Relaxed point defects in CdAlAsSe (R3m)

Each is one defect in a periodic cell, named by the atoms that it adds and removes. Nearby atoms may have rearranged, and its site needn't be the most stable one. Unless it was free, the lattice is the bulk crystal's, which may come from another functional.

One interstitial As atom (Al12As13Cd12Se12, charge -3), relaxed in r2SCAN+rVV10:
49
Lattice="-8.2086 2.3696 -6.8859 -2.0521 -8.2936 -6.8859 -10.2607 1.1848 6.8859" pbc="T T T"
As -10.294 -5.943 -11.101
Al -9.959 -3.641 -10.341
Se -4.175 -7.072 -8.065
Se -14.323 -3.532 -8.124
Se -8.214 -0.083 -8.067
Se -8.18 -6.921 -7.923
Se -10.082 -3.63 -7.923
Cd -16.421 -4.723 -7.014
Cd -12.289 -4.703 -6.925
Cd -10.337 -1.201 -6.903
Cd -8.444 2.231 -6.782
Cd -4.174 -4.702 -6.745
Cd -6.159 -1.263 -6.746
Cd -8.275 -4.782 -6.388
As -6.251 -3.608 -5.146
As -16.388 -4.596 -4.416
As -18.331 -1.232 -4.418
As -14.166 -1.07 -4.419
As -12.454 -4.76 -4.316
As -10.147 -1.231 -4.306
As -12.298 2.494 -4.306
As -3.699 -4.88 -4.114
As -6.075 -0.763 -4.115
As -8.634 -4.981 -3.808
Al -4.244 -2.451 -3.813
Al -6.148 -5.673 -3.738
Al -7.988 -2.484 -3.739
Al -16.188 -2.237 -3.736
Al -14.487 -5.935 -3.611
Al -12.22 -2.378 -3.609
Al -10.288 1.171 -3.575
Al -14.326 1.269 -3.609
Al -6.081 1.489 -3.456
Al -10.61 -6.125 -3.414
Se -16.362 -2.337 -1.434
Se -4.074 -2.354 -1.297
Se -12.343 -2.388 -1.197
Se -8.168 -2.344 -1.238
Se -14.393 1.165 -1.197
Se -10.268 1.179 -1.157
Se -10.498 -6.064 -0.995
Cd -10.247 -3.571 -0.131
Cd -6.099 -3.521 -0.108
Cd -4.149 -0.062 -0.016
Cd -12.328 -0.012 -0.02
Cd -8.163 0.002 -0.038
As -8.296 -0.11 2.571
As -12.365 -0.03 2.562
Al -10.33 -1.286 3.273

One interstitial As atom (Al12As13Cd12Se12, charge +2, atomic moments summing to 0.5 μB), loosely relaxed in r2SCAN+rVV10:
49
Lattice="-8.2086 2.3696 -6.8859 -2.0521 -8.2936 -6.8859 -10.2607 1.1848 6.8859" pbc="T T T"
As -10.201 -5.972 -11.142
Al -10.195 -3.616 -10.389
Se -4.046 -7.172 -8.035
Se -6.118 -3.666 -8.045
Se -10.3 -3.597 -7.995
Se -14.379 -3.53 -8.05
Se -8.203 -0.008 -8.001
Cd -8.222 -4.767 -6.974
Cd -10.286 -1.214 -6.952
Cd -16.395 -4.763 -6.86
Cd -12.374 -4.74 -6.838
Cd -8.171 2.34 -6.83
As -5.754 -1.115 -4.512
As -8.215 -4.763 -4.354
As -10.458 -1.077 -4.361
As -16.368 -4.778 -4.283
As -3.983 -4.783 -4.323
As -12.295 -4.7 -4.264
As -14.427 -1.153 -4.286
As -12.262 2.375 -4.314
As -18.45 -1.196 -4.168
Al -6.059 -5.95 -3.566
Al -16.409 -2.416 -3.566
Al -3.756 -2.379 -3.645
Al -12.421 -2.344 -3.565
Al -14.306 -5.919 -3.545
Al -10.326 -5.942 -3.461
Al -14.282 1.205 -3.549
Al -10.224 1.248 -3.526
Al -6.093 1.186 -3.512
Al -8.906 -2.499 -3.281
As -6.493 -3.05 -3.235
Se -12.333 -2.355 -1.164
Se -4.128 -2.37 -1.225
Se -14.306 1.195 -1.154
Se -10.237 -5.919 -1.087
Se -6.142 1.099 -1.121
Se -10.262 1.216 -1.143
Se -8.451 -2.359 -0.94
Cd -16.383 -0.083 -0.202
Cd -14.32 -3.632 -0.016
Cd -6.207 -3.552 0.029
Cd -12.288 -0.014 0.001
Cd -4.047 -0.029 -0.006
Cd -8.256 0.092 0.081
Cd -10.489 -3.639 0.188
As -12.073 0.041 2.566
As -8.106 0.02 2.647
Al -10.124 -1.186 3.369

One interstitial As atom (Al12As13Cd12Se12, charge -2, atomic moments summing to 0.5 μB), relaxed in r2SCAN+rVV10:
49
Lattice="-8.2086 2.3696 -6.8859 -2.0521 -8.2936 -6.8859 -10.2607 1.1848 6.8859" pbc="T T T"
As -10.265 -5.928 -11.108
Al -10.034 -3.577 -10.409
Se -4.136 -7.038 -8.053
Se -14.334 -3.507 -8.116
Se -8.161 -0.066 -8.054
Se -10.153 -3.594 -7.981
Cd -16.43 -4.724 -7.018
Cd -12.325 -4.694 -6.933
Cd -10.234 -1.207 -6.865
Cd -4.224 -4.635 -6.826
Cd -6.127 -1.345 -6.822
Cd -8.403 2.254 -6.791
Cd -8.653 -4.992 -6.335
As -6.617 -3.813 -5.263
As -16.381 -4.615 -4.424
As -18.345 -1.218 -4.424
As -14.163 -1.07 -4.411
As -12.439 -4.718 -4.329
As -10.134 -1.21 -4.279
As -12.274 2.494 -4.279
As -3.803 -4.753 -4.201
As -6.019 -0.911 -4.198
Al -16.194 -2.241 -3.754
Al -6.133 -5.703 -3.705
Al -8.007 -2.453 -3.702
Al -14.453 -5.884 -3.591
As -8.618 -4.972 -3.647
Al -12.21 -2.352 -3.593
Al -4.046 -2.334 -3.619
Al -10.258 1.189 -3.561
Al -14.298 1.263 -3.594
Al -10.636 -6.143 -3.488
Al -6.059 1.397 -3.52
Se -16.414 -2.371 -1.453
Se -12.329 -2.371 -1.187
Se -8.148 -2.365 -1.228
Se -4.004 -2.314 -1.185
Se -14.372 1.162 -1.188
Se -10.475 -6.052 -1.05
Se -10.254 1.189 -1.146
Se -6.132 1.302 -1.091
Cd -10.245 -3.58 -0.134
Cd -6.071 -3.509 -0.096
Cd -12.314 -0.004 -0.004
Cd -8.172 -0.029 -0.049
Cd -4.108 0.03 0.021
As -8.252 -0.121 2.555
As -12.255 0.032 2.584
Al -10.269 -1.282 3.294

One interstitial Al atom (Al13As12Cd12Se12, charge +3), relaxed in r2SCAN+rVV10:
49
Lattice="-8.2086 2.3696 -6.8859 -2.0521 -8.2936 -6.8859 -10.2607 1.1848 6.8859" pbc="T T T"
As -10.267 -5.929 -11.096
Al -10.232 -3.551 -10.443
Se -4.11 -7.202 -8.058
Se -8.296 0.043 -8.059
Se -10.24 -3.599 -8.042
Se -6.201 -3.57 -8.028
Se -14.288 -3.502 -8.01
Cd -12.297 -4.751 -6.854
Cd -16.349 -4.66 -6.87
Cd -8.227 -4.753 -6.806
Cd -4.168 -4.636 -6.807
Cd -6.099 -1.276 -6.804
Cd -20.337 -4.634 -6.741
Cd -10.297 -1.409 -6.708
Cd -14.493 -1.254 -6.732
As -4.107 -4.794 -4.259
As -16.437 -4.7 -4.292
As -12.283 -4.725 -4.281
As -18.451 -1.217 -4.294
As -6.208 -1.157 -4.256
As -8.213 -4.742 -4.242
As -14.336 -1.167 -4.191
As -10.263 -1.185 -4.175
As -12.315 2.369 -4.171
Al -14.365 -5.81 -3.678
Al -4.204 -2.425 -3.668
Al -10.255 -5.92 -3.551
Al -16.39 -2.349 -3.551
Al -6.138 1.211 -3.553
Al -6.179 -5.913 -3.526
Al -12.306 -2.384 -3.516
Al -8.213 -2.394 -3.526
Al -14.376 1.199 -3.517
Al -10.258 1.187 -3.512
Al -2.068 -1.191 -1.877
Se -10.206 -5.893 -1.151
Se -4.038 -2.333 -1.165
Se -6.175 1.22 -1.153
Se -12.308 -2.489 -1.099
Se -8.13 -2.327 -1.125
Se -10.263 1.18 -1.099
Se -14.461 1.252 -1.099
Cd -12.38 -0.041 -0.247
Cd -10.161 -3.535 0.015
Cd -8.203 0.023 0.032
Cd -4.306 0.073 0.182
As -12.323 -0.003 2.552
As -8.182 0.022 2.606
Al -10.164 -1.237 3.209

As in place of one Cd atom (Al12As13Cd11Se12, charge +3), relaxed in r2SCAN+rVV10:
48
Lattice="-8.2086 2.3696 -6.8859 -2.0521 -8.2936 -6.8859 -10.2607 1.1848 6.8859" pbc="T T T"
As -10.256 -5.919 -11.335
Al -10.278 -3.448 -10.498
Se -10.238 -3.597 -8.094
Se -3.974 -7.167 -7.953
Se -6.207 -3.579 -7.979
Se -14.412 -3.546 -8.005
Se -8.192 0.139 -7.955
Cd -12.328 -4.73 -6.918
Cd -10.339 -1.256 -6.88
Cd -14.351 -1.174 -6.854
Cd -16.339 -4.819 -6.77
Cd -8.265 -4.773 -6.78
As -12.309 -4.727 -4.316
As -4.155 -4.736 -4.27
As -14.365 -1.184 -4.27
As -10.265 -1.23 -4.311
As -6.178 -1.23 -4.266
As -12.355 2.388 -4.309
As -8.247 -4.762 -4.191
As -16.368 -4.736 -4.186
As -18.444 -1.143 -4.19
Al -10.355 1.131 -3.67
Al -14.288 -5.965 -3.638
Al -10.316 -5.955 -3.61
Al -12.323 -2.368 -3.568
Al -4.104 -2.371 -3.567
Al -6.073 1.119 -3.612
Al -14.368 1.175 -3.565
Al -6.183 -5.939 -3.525
Al -8.236 -2.386 -3.526
Al -16.383 -2.348 -3.509
Se -10.174 1.231 -1.27
Se -12.307 -2.372 -1.155
Se -4.087 -2.361 -1.164
Se -14.362 1.195 -1.152
Se -6.18 1.223 -1.209
Se -8.228 -2.416 -1.12
Se -10.367 -5.986 -1.025
Cd -12.237 0.043 -0.08
Cd -8.206 -0.021 -0.03
Cd -4.205 -0.035 0.008
Cd -14.357 -3.452 0.052
Cd -10.297 -3.449 0.112
Cd -16.323 -0.038 0.056
As -12.33 -0.01 2.539
As -8.195 -0.002 2.572
Al -10.257 -1.099 3.246
As -10.258 1.183 6.754

Cd in place of one Se atom (Al12As12Cd13Se11, charge +4), relaxed in r2SCAN+rVV10:
48
Lattice="-8.2086 2.3696 -6.8859 -2.0521 -8.2936 -6.8859 -10.2607 1.1848 6.8859" pbc="T T T"
As -10.246 -5.919 -10.988
Al -10.299 -3.521 -10.405
Se -14.446 -3.456 -8.064
Se -8.166 0.026 -8.05
Se -3.956 -7.02 -8.039
Se -6.151 -3.587 -8.032
Se -10.22 -3.483 -7.999
Cd -8.215 -4.732 -6.88
Cd -12.343 -4.576 -6.933
Cd -4.132 -4.701 -6.792
Cd -6.163 -1.333 -6.773
Cd -10.356 -1.19 -6.779
Cd -14.254 -1.114 -6.841
Cd -15.981 -4.901 -6.628
Cd -8.608 2.198 -6.569
As -12.368 -4.679 -4.311
As -8.191 -4.738 -4.269
As -14.35 -1.21 -4.283
As -12.27 2.378 -4.324
Al -10.287 -5.86 -4.239
As -16.423 -4.747 -4.16
As -4.127 -4.736 -4.234
As -18.477 -1.237 -4.236
As -6.171 -1.202 -4.221
As -10.24 -1.137 -4.226
Al -14.269 1.155 -3.704
Al -6.148 -5.959 -3.587
Al -8.232 -2.364 -3.567
Al -12.269 -2.319 -3.563
Al -14.344 -5.943 -3.547
Al -16.386 -2.354 -3.548
Al -4.129 -2.388 -3.527
Al -6.144 1.145 -3.515
Al -10.277 1.208 -3.485
Cd -16.424 2.785 -1.875
Se -12.369 -2.357 -1.158
Se -14.409 1.207 -1.203
Se -8.211 -2.546 -1.146
Se -4.046 -2.294 -1.132
Se -6.098 1.191 -1.107
Se -10.33 1.287 -1.081
Cd -8.233 -0.065 -0.391
Cd -3.991 0.08 -0.02
Cd -10.339 -3.259 0.14
Cd -12.266 -0.037 0.058
As -8.225 -0.055 2.412
As -12.373 0.009 2.616
Al -10.358 -1.221 3.231

Cd in place of one Se atom (Al12As12Cd13Se11, charge -2), relaxed in r2SCAN+rVV10:
48
Lattice="-8.2086 2.3696 -6.8859 -2.0521 -8.2936 -6.8859 -10.2607 1.1848 6.8859" pbc="T T T"
As -10.226 -5.932 -10.932
Al -10.249 -3.528 -10.339
Se -14.803 -3.697 -8.121
Se -6.089 -3.535 -8.061
Se -3.78 -7.258 -7.919
Se -10.396 -3.456 -7.94
Se -8.148 0.303 -7.936
Cd -8.24 -4.763 -7.202
Cd -12.626 -4.639 -6.995
Cd -4.091 -4.842 -6.913
Cd -10.168 -1.02 -6.911
Cd -17.011 -5.187 -6.56
Cd -19.79 -4.321 -6.504
As -8.115 -4.703 -4.632
As -12.333 -4.738 -4.421
As -14.362 -1.211 -4.408
As -4.103 -4.775 -4.291
As -10.257 -1.173 -4.313
As -6.16 -1.197 -4.287
As -12.281 2.335 -4.309
As -16.33 -4.803 -4.069
As -18.463 -1.133 -4.146
Al -10.168 -5.898 -3.966
Al -6.209 -5.934 -3.63
Al -16.387 -2.369 -3.578
Al -12.317 -2.385 -3.624
Al -8.223 -2.439 -3.638
Al -4.105 -2.397 -3.575
Al -14.358 1.152 -3.629
Al -10.255 1.166 -3.501
Al -14.263 -5.954 -3.438
Al -6.107 1.143 -3.426
Cd -9.849 -5.89 -1.528
Se -8.499 -2.689 -1.239
Se -4.182 -2.437 -1.161
Se -12.377 -2.309 -1.213
Se -14.279 1.013 -1.218
Se -10.197 1.199 -1.095
Se -6.117 0.999 -1.03
Cd -6.306 -3.681 -0.119
Cd -8.249 -0.345 -0.113
Cd -16.463 0.034 -0.029
Cd -3.897 -0.043 -0.018
Cd -12.226 -0.018 0.06
Cd -10.765 -3.932 0.175
As -8.199 -0.067 2.454
As -12.291 -0.022 2.652
Al -10.208 -1.151 3.432

Cd in place of one Se atom (Al12As12Cd13Se11, charge -4), relaxed in r2SCAN+rVV10:
48
Lattice="-8.2086 2.3696 -6.8859 -2.0521 -8.2936 -6.8859 -10.2607 1.1848 6.8859" pbc="T T T"
As -10.356 -5.951 -10.925
Al -10.264 -3.543 -10.329
Se -14.209 -3.577 -8.218
Se -8.274 0.24 -8.013
Se -3.991 -7.214 -7.934
Se -10.238 -3.528 -7.926
Cd -8.001 -4.647 -7.067
Cd -12.336 -4.869 -6.965
Cd -10.29 -1.064 -6.958
Cd -14.613 -1.319 -6.824
Cd -20.144 -4.366 -6.579
Cd -16.326 -3.8 -6.346
As -8.169 -4.718 -4.505
As -12.376 -4.757 -4.385
As -10.285 -1.18 -4.353
As -4.064 -4.73 -4.34
As -6.155 -1.14 -4.311
As -12.355 2.357 -4.336
As -18.488 -1.188 -4.158
As -14.319 -1.143 -4.193
As -16.395 -4.779 -3.931
Al -10.248 -5.942 -3.812
Al -6.142 -5.905 -3.694
Al -8.203 -2.375 -3.685
Al -4.104 -2.358 -3.57
Al -14.329 -6.004 -3.473
Al -12.275 -2.423 -3.513
Al -16.387 -2.331 -3.459
Al -10.36 1.149 -3.47
Al -14.434 1.265 -3.5
Al -6.193 1.187 -3.445
Cd -9.91 -6.543 -1.441
Se -8.341 -2.535 -1.323
Se -4.276 -2.428 -1.154
Se -11.983 -2.627 -1.131
Se -16.194 -2.139 -1.057
Se -10.513 1.017 -1.088
Se -14.492 1.771 -1.124
Se -6.229 1.16 -1.043
Cd -12.845 -0.214 -0.217
Cd -8.367 -0.223 -0.191
Cd -14.177 -3.572 -0.068
Cd -4.09 -0.039 -0.046
Cd -16.392 0.33 -0.03
Cd -10.194 -4.314 0.147
As -8.277 -0.088 2.377
As -12.356 -0.019 2.508
Al -10.309 -1.167 3.326

Cd in place of one Se atom (Al12As12Cd13Se11, charge -3, atomic moments summing to 0.4 μB), relaxed in r2SCAN+rVV10:
48
Lattice="-8.2086 2.3696 -6.8859 -2.0521 -8.2936 -6.8859 -10.2607 1.1848 6.8859" pbc="T T T"
As -10.327 -5.955 -11.008
Al -10.253 -3.562 -10.346
Se -14.233 -3.608 -8.17
Se -4.106 -7.187 -7.954
Se -8.223 0.341 -8.018
Se -10.213 -3.491 -7.941
Se -5.961 -3.335 -7.932
Cd -8.028 -4.683 -7.057
Cd -12.289 -4.793 -6.913
Cd -14.505 -1.285 -6.883
Cd -10.205 -1.028 -6.945
Cd -16.353 -3.801 -6.32
As -8.174 -4.76 -4.495
As -12.352 -4.766 -4.329
As -4.065 -4.751 -4.325
As -10.276 -1.191 -4.344
As -6.173 -1.172 -4.299
As -12.346 2.345 -4.32
As -18.48 -1.189 -4.15
As -14.346 -1.18 -4.248
As -16.409 -4.782 -3.922
Al -10.239 -6.018 -3.832
Al -6.141 -5.921 -3.664
Al -8.219 -2.424 -3.669
Al -4.115 -2.378 -3.58
Al -14.343 -5.988 -3.483
Al -12.292 -2.403 -3.527
Al -14.425 1.219 -3.535
Al -10.323 1.152 -3.51
Al -6.202 1.164 -3.459
Al -16.4 -2.342 -3.44
Cd -9.856 -6.543 -1.438
Se -8.381 -2.664 -1.296
Se -4.204 -2.416 -1.16
Se -12.084 -2.467 -1.126
Se -10.408 1.105 -1.112
Se -6.29 1.13 -1.058
Se -14.448 1.647 -1.145
Cd -8.389 -0.321 -0.215
Cd -12.649 -0.057 -0.126
Cd -14.2 -3.573 -0.047
Cd -4.167 -0.036 -0.019
Cd -16.415 0.307 -0.017
Cd -12.063 -6.557 0.219
Cd -10.33 -4.303 0.161
As -8.264 -0.129 2.348
As -12.352 -0.02 2.543
Al -10.285 -1.172 3.332

Cd in place of one As atom (Al12As11Cd13Se12, charge +5), relaxed in r2SCAN+rVV10:
48
Lattice="-8.2086 2.3696 -6.8859 -2.0521 -8.2936 -6.8859 -10.2607 1.1848 6.8859" pbc="T T T"
Al -10.223 -2.784 -10.303
Cd -10.307 -5.964 -9.035
Se -4.262 -7.027 -8.053
Se -14.401 -3.529 -8.046
Se -10.261 -3.547 -8.044
Se -6.081 -3.508 -8.028
Se -8.218 -0.174 -8.05
Cd -16.424 -4.779 -6.92
Cd -12.504 -4.671 -6.775
Cd -8.029 -4.644 -6.82
Cd -14.426 -1.214 -6.833
Cd -10.376 -1.003 -6.835
As -16.336 -4.655 -4.358
As -4.14 -4.724 -4.369
As -18.358 -1.152 -4.357
As -6.159 -1.221 -4.367
As -8.163 -4.711 -4.285
As -10.259 -1.312 -4.316
As -14.355 -1.177 -4.287
As -12.424 2.436 -4.319
As -12.27 -4.777 -4.247
Al -14.34 -5.89 -3.59
Al -10.182 -5.874 -3.57
Al -12.361 -2.425 -3.595
Al -4.108 -2.373 -3.629
Al -14.439 1.173 -3.596
Al -6.144 -5.881 -3.526
Al -8.163 -2.378 -3.526
Al -16.36 -2.334 -3.509
Al -10.955 0.787 -3.423
Al -5.467 0.833 -3.414
Se -10.198 -5.884 -1.157
Se -8.208 -2.408 -1.161
Se -4.2 -2.432 -1.221
Se -12.252 -2.307 -1.199
Se -14.283 1.212 -1.2
Se -6.143 1.167 -1.151
Se -10.331 1.15 -1.15
Cd -14.256 -3.484 -0.054
Cd -16.302 0.063 -0.053
Cd -10.303 -3.535 -0.034
Cd -3.992 -0.203 0.05
Cd -8.258 -0.198 0.117
Cd -12.515 -0.112 0.157
As -8.222 0.061 2.644
As -12.305 0.007 2.681
Al -10.22 -1.177 3.299
Cd -10.317 1.154 6.055

Cd in place of one As atom (Al12As11Cd13Se12, charge -1), loosely relaxed in r2SCAN+rVV10:
48
Lattice="-8.2086 2.3696 -6.8859 -2.0521 -8.2936 -6.8859 -10.2607 1.1848 6.8859" pbc="T T T"
Cd -10.441 -5.975 -10.759
Al -10.348 -3.41 -10.677
Se -6.166 -3.586 -8.063
Se -14.283 -3.543 -8.053
Se -10.248 -3.504 -8.144
Se -3.865 -7.253 -7.874
Se -8.203 0.235 -7.898
Cd -8.256 -4.761 -6.937
Cd -4.152 -4.837 -6.916
Cd -12.226 -4.73 -6.881
Cd -10.217 -1.161 -6.864
Cd -6.252 -1.218 -6.932
Cd -16.274 -4.76 -6.839
Cd -14.395 -1.197 -6.845
Cd -19.914 -4.513 -6.393
As -12.319 -4.784 -4.268
As -8.209 -4.743 -4.336
As -4.214 -4.658 -4.33
As -10.342 -1.25 -4.256
As -6.153 -1.321 -4.344
As -14.404 -1.207 -4.256
As -12.396 2.331 -4.272
As -16.33 -4.788 -4.244
As -18.461 -1.076 -4.244
Al -6.115 1.046 -3.864
Al -6.17 -5.953 -3.581
Al -10.232 -5.904 -3.57
Al -16.461 -2.395 -3.58
Al -8.242 -2.374 -3.579
Al -14.43 1.183 -3.551
Al -12.356 -2.432 -3.545
Al -4.154 -2.391 -3.483
Al -14.315 -5.96 -3.412
Al -10.458 1.054 -3.304
Se -6.149 1.202 -1.318
Se -10.029 -5.786 -1.17
Se -8.167 -2.303 -1.164
Se -12.35 -2.394 -1.124
Se -4.127 -2.364 -1.08
Se -14.412 1.177 -1.13
Se -10.449 1.085 -0.894
Cd -10.222 -3.422 0.048
Cd -8.161 0.081 -0.007
Cd -4.091 0.069 -0.008
Cd -12.516 -0.105 0.191
As -8.239 0.027 2.608
As -12.367 -0.029 2.748
Al -10.257 -1.117 3.448

Cd in place of one As atom (Al12As11Cd13Se12, charge -3), relaxed in r2SCAN+rVV10:
48
Lattice="-8.2086 2.3696 -6.8859 -2.0521 -8.2936 -6.8859 -10.2607 1.1848 6.8859" pbc="T T T"
Cd -10.36 -5.987 -11.083
Al -10.162 -3.622 -10.439
Se -4.08 -7.135 -8.092
Se -8.22 0.041 -8.089
Se -14.36 -3.555 -8.002
Se -6.123 -3.53 -8.023
Se -10.221 -3.397 -7.952
Cd -16.469 -4.733 -6.859
Cd -12.238 -4.727 -6.929
Cd -8.221 -4.742 -6.924
Cd -4.15 -4.846 -6.795
Cd -20.431 -4.678 -6.769
Cd -14.355 -1.178 -6.838
Cd -6.272 -1.161 -6.794
Cd -10.212 -1.063 -6.723
As -12.298 -4.795 -4.321
As -16.343 -4.726 -4.285
As -8.123 -4.688 -4.319
As -18.423 -1.124 -4.286
As -4.056 -4.768 -4.214
As -10.345 -1.251 -4.153
As -14.359 -1.18 -4.245
As -6.156 -1.127 -4.213
As -12.411 2.332 -4.151
Al -14.354 -5.943 -3.588
Al -10.173 -5.872 -3.64
Al -16.406 -2.361 -3.562
Al -6.11 -5.935 -3.543
Al -12.347 -2.461 -3.53
Al -4.197 -2.424 -3.534
Al -8.196 -2.321 -3.543
Al -10.325 1.146 -3.462
Al -14.46 1.203 -3.529
Al -6.161 1.303 -3.545
Se -10.202 -5.892 -1.264
Se -12.367 -2.427 -1.109
Se -8.207 -2.365 -1.116
Se -4.096 -2.363 -1.094
Se -5.998 1.142 -1.062
Se -14.438 1.167 -1.107
Se -10.369 1.12 -0.998
Cd -10.283 -3.603 0.026
Cd -8.158 0.057 -0.04
Cd -12.423 -0.067 0.095
Cd -3.972 -0.019 0.165
As -8.249 0.043 2.568
As -12.388 -0.043 2.663
Al -10.272 -1.165 3.302

Cd in place of one As atom (Al12As11Cd13Se12, charge +4, atomic moments summing to 0.5 μB), relaxed in r2SCAN+rVV10:
48
Lattice="-8.2086 2.3696 -6.8859 -2.0521 -8.2936 -6.8859 -10.2607 1.1848 6.8859" pbc="T T T"
Al -10.247 -2.935 -10.308
Cd -10.312 -5.961 -9.568
Se -4.257 -7.021 -8.032
Se -10.264 -3.631 -8.035
Se -14.381 -3.536 -8.025
Se -6.096 -3.52 -8.019
Se -8.21 -0.174 -8.032
Cd -16.416 -4.772 -6.908
Cd -10.36 -1.122 -6.859
Cd -12.45 -4.709 -6.783
Cd -8.064 -4.661 -6.816
Cd -14.404 -1.202 -6.845
As -16.368 -4.672 -4.336
As -8.187 -4.727 -4.271
As -4.157 -4.711 -4.329
As -10.257 -1.286 -4.307
As -18.387 -1.172 -4.337
As -14.365 -1.183 -4.286
As -6.159 -1.244 -4.329
As -12.398 2.424 -4.306
As -12.292 -4.753 -4.235
Al -14.356 -5.895 -3.572
Al -10.217 -5.896 -3.567
Al -12.356 -2.394 -3.566
Al -4.092 -2.362 -3.592
Al -14.408 1.161 -3.566
Al -6.164 -5.896 -3.516
Al -8.188 -2.39 -3.518
Al -16.374 -2.344 -3.509
Al -10.708 0.927 -3.474
Al -5.618 0.889 -3.424
Se -4.162 -2.404 -1.188
Se -12.263 -2.303 -1.17
Se -14.288 1.2 -1.17
Se -10.208 -5.891 -1.145
Se -8.205 -2.389 -1.141
Se -10.269 1.182 -1.131
Se -6.22 1.213 -1.145
Cd -14.268 -3.475 -0.015
Cd -10.292 -3.534 -0.022
Cd -4.094 -0.12 0.029
Cd -16.303 0.043 -0.016
Cd -8.255 -0.132 0.103
Cd -12.396 -0.043 0.117
As -12.297 0.011 2.668
As -8.211 0.028 2.652
Al -10.231 -1.189 3.313
Cd -10.327 1.148 6.127

Cd in place of one Al atom (Al11As12Cd13Se12, charge -1), relaxed in r2SCAN+rVV10:
48
Lattice="-8.2086 2.3696 -6.8859 -2.0521 -8.2936 -6.8859 -10.2607 1.1848 6.8859" pbc="T T T"
Cd -10.245 -5.92 -13.711
As -10.297 -5.95 -11.127
Al -10.25 -3.579 -10.426
Se -14.393 -3.548 -8.078
Se -6.097 -3.52 -8.05
Se -4.096 -7.122 -8.019
Se -10.266 -3.569 -8.017
Se -8.215 0.007 -8.022
Cd -12.372 -4.724 -6.888
Cd -8.156 -4.713 -6.918
Cd -10.267 -1.191 -6.869
Cd -16.425 -4.731 -6.831
As -8.077 -4.668 -4.366
As -12.455 -4.674 -4.33
As -4.056 -4.736 -4.287
As -14.351 -1.181 -4.3
As -10.259 -1.2 -4.282
As -6.125 -1.15 -4.287
As -12.32 2.373 -4.281
As -16.446 -4.737 -4.245
As -18.477 -1.219 -4.247
Cd -10.265 -5.933 -3.679
Al -14.394 -5.905 -3.554
Al -6.124 -5.893 -3.606
Al -16.39 -2.359 -3.571
Al -12.326 -2.377 -3.578
Al -8.162 -2.364 -3.607
Al -4.083 -2.362 -3.569
Al -14.374 1.171 -3.578
Al -10.288 1.164 -3.545
Al -6.169 1.2 -3.539
Se -12.283 -2.365 -1.154
Se -8.218 -2.408 -1.194
Se -4.106 -2.373 -1.154
Se -14.342 1.203 -1.154
Se -10.261 1.18 -1.134
Se -6.169 1.18 -1.131
Se -10.26 -5.932 -1.013
Cd -14.333 -3.56 0.007
Cd -6.174 -3.566 -0.003
Cd -8.221 -0.07 -0.005
Cd -16.405 0.032 0.007
Cd -12.32 -0.008 0.027
Cd -4.109 -0.005 0.018
Cd -10.26 -3.578 0.051
As -8.22 -0.166 2.553
As -12.301 0.004 2.618
Al -10.256 -1.226 3.329

Al in place of one Se atom (Al13As12Cd12Se11, charge +1), relaxed in r2SCAN+rVV10:
48
Lattice="-8.2086 2.3696 -6.8859 -2.0521 -8.2936 -6.8859 -10.2607 1.1848 6.8859" pbc="T T T"
As -10.25 -5.923 -11.129
Al -10.266 -3.572 -10.357
Se -3.875 -7.124 -8.007
Se -14.585 -3.604 -7.963
Se -6.168 -3.554 -7.98
Se -10.301 -3.499 -7.944
Cd -8.259 -4.8 -6.906
Cd -14.292 -1.192 -6.88
Cd -4.127 -4.76 -6.836
Cd -12.426 -4.674 -6.836
Cd -16.998 -4.016 -6.785
Cd -6.171 -1.21 -6.83
Cd -10.222 -1.126 -6.823
As -8.204 -4.793 -4.312
As -16.427 -4.742 -4.282
As -14.35 -1.269 -4.275
As -12.303 2.367 -4.293
As -12.274 -4.769 -4.238
As -4.118 -4.776 -4.23
As -18.49 -1.196 -4.205
As -10.235 -1.177 -4.247
As -6.178 -1.197 -4.239
Al -10.219 -6.053 -3.752
Al -14.314 1.097 -3.667
Al -8.216 -2.435 -3.567
Al -4.117 -2.395 -3.559
Al -10.255 1.205 -3.568
Al -14.349 -5.903 -3.544
Al -6.176 -5.945 -3.504
Al -16.433 -2.391 -3.503
Al -12.271 -2.392 -3.52
Al -6.15 1.195 -3.52
Se -8.284 -2.615 -1.159
Se -14.452 1.38 -1.209
Se -18.333 1.527 -1.162
Se -12.286 -2.386 -1.102
Se -4.044 -2.341 -1.137
Se -6.095 1.103 -1.109
Se -10.312 1.252 -1.145
Cd -8.269 -0.16 -0.327
Cd -10.357 -3.873 0.031
Cd -12.304 -0.017 0.024
Cd -3.927 0.047 0.014
Cd -11.761 -6.374 0.146
As -8.215 -0.166 2.324
As -12.356 0.019 2.602
Al -10.309 -1.209 3.257
Al -8.138 0.401 4.937

Al in place of one Se atom (Al13As12Cd12Se11, charge +3), loosely relaxed in r2SCAN+rVV10:
48
Lattice="-8.2086 2.3696 -6.8859 -2.0521 -8.2936 -6.8859 -10.2607 1.1848 6.8859" pbc="T T T"
As -10.219 -5.89 -11.15
Al -10.305 -3.545 -10.394
Se -8.12 0.122 -8.064
Se -14.6 -3.604 -7.977
Se -6.182 -3.63 -8.015
Se -10.307 -3.505 -7.981
Cd -8.29 -4.759 -6.876
Cd -12.438 -4.654 -6.884
Cd -14.26 -1.22 -6.893
Cd -4.171 -4.837 -6.824
Cd -20.007 -4.387 -6.814
Cd -16.88 -4.398 -6.818
Cd -6.18 -1.355 -6.786
Cd -10.326 -1.178 -6.797
As -16.425 -4.747 -4.265
As -12.343 -4.686 -4.27
As -8.179 -4.729 -4.266
As -14.365 -1.229 -4.308
As -12.282 2.383 -4.3
As -4.14 -4.754 -4.239
As -18.481 -1.24 -4.234
As -6.176 -1.167 -4.223
As -10.238 -1.149 -4.237
Al -10.266 -5.851 -3.945
Al -4.13 -2.386 -3.565
Al -14.253 1.108 -3.646
Al -10.236 1.224 -3.592
Al -14.345 -5.922 -3.546
Al -6.163 -5.95 -3.501
Al -16.396 -2.396 -3.532
Al -8.219 -2.358 -3.545
Al -12.283 -2.318 -3.543
Al -6.144 1.206 -3.504
Al -16.395 2.599 -1.838
Se -4.058 -2.328 -1.153
Se -14.459 1.254 -1.201
Se -14.077 -5.976 -1.135
Se -8.231 -2.536 -1.117
Se -12.415 -2.343 -1.135
Se -6.037 1.155 -1.083
Se -10.247 1.263 -1.148
Cd -8.178 -0.061 -0.292
Cd -12.233 0.021 0.024
Cd -3.884 0.03 0.011
Cd -10.379 -3.344 0.112
As -12.366 0.02 2.586
As -8.209 -0.028 2.553
Al -10.365 -1.224 3.262
